Relaxed structures: Fm-3m TaC(100) on I-4 BAsO4(100)

6 cells of TaC(100) on 2 of BAsO4(100), with [001] along [010]; the film is strained by +1.8% and −0.2% in the plane and +0.0% along its normal. The learned potential PET-MAD placed the film on the substrate, for up to three pairs of terminations. DFT then relaxed up to 6 Å on each side of the interface, with the rest of the substrate held and the rest of the film rigid, and the same atoms of each slab alone.

The strained slab of Fm-3m TaC(100) alone (36 C and 36 Ta atoms), relaxed in r2SCAN+rVV10:
72
Lattice="4.4472 0 0 0 13.6092 0 0 0 25.6" pbc="T T F"
C 1.589 0.89 7.169
C 3.813 3.157 7.17
C 1.589 5.426 7.169
C 3.813 7.694 7.169
C 1.589 9.962 7.169
C 3.813 12.23 7.169
Ta 3.813 0.89 7.358
Ta 1.589 3.158 7.358
Ta 3.813 5.426 7.358
Ta 1.589 7.694 7.358
Ta 3.813 9.962 7.358
Ta 1.589 12.23 7.358
C 3.813 0.89 9.423
C 1.59 3.158 9.423
C 3.813 5.426 9.423
C 1.59 7.694 9.423
C 3.813 9.962 9.423
C 1.59 12.23 9.423
Ta 1.59 0.888 9.48
Ta 3.813 3.159 9.48
Ta 1.59 5.425 9.48
Ta 3.813 7.694 9.48
Ta 1.59 9.962 9.48
Ta 3.813 12.231 9.48
Ta 3.813 0.889 11.639
Ta 1.589 3.159 11.639
Ta 3.813 5.425 11.639
Ta 1.59 7.695 11.639
Ta 3.813 9.961 11.639
Ta 1.589 12.232 11.639
C 1.59 0.888 11.695
C 3.813 3.159 11.695
C 1.59 5.425 11.695
C 3.813 7.696 11.695
C 1.59 9.961 11.695
C 3.813 12.232 11.695
Ta 1.589 0.889 13.907
C 3.813 0.889 13.907
C 1.589 3.158 13.907
Ta 3.813 3.158 13.907
Ta 1.589 5.426 13.907
C 3.813 5.426 13.907
C 1.589 7.694 13.907
Ta 3.813 7.694 13.907
Ta 1.589 9.962 13.907
C 3.813 9.962 13.907
C 1.589 12.23 13.907
Ta 3.813 12.23 13.907
Ta 3.812 0.89 16.076
Ta 1.589 3.158 16.076
Ta 3.812 5.426 16.076
Ta 1.589 7.694 16.076
Ta 3.812 9.962 16.076
Ta 1.589 12.231 16.076
C 1.587 0.889 16.151
C 3.811 3.157 16.151
C 1.587 5.426 16.151
C 3.811 7.694 16.151
C 1.587 9.962 16.151
C 3.811 12.23 16.151
Ta 1.591 0.893 18.205
Ta 3.815 3.161 18.205
Ta 1.591 5.429 18.205
Ta 3.815 7.697 18.205
Ta 1.591 9.966 18.205
Ta 3.815 12.234 18.205
C 3.815 0.891 18.421
C 1.591 3.159 18.421
C 3.815 5.427 18.421
C 1.591 7.695 18.421
C 3.815 9.964 18.421
C 1.591 12.232 18.421
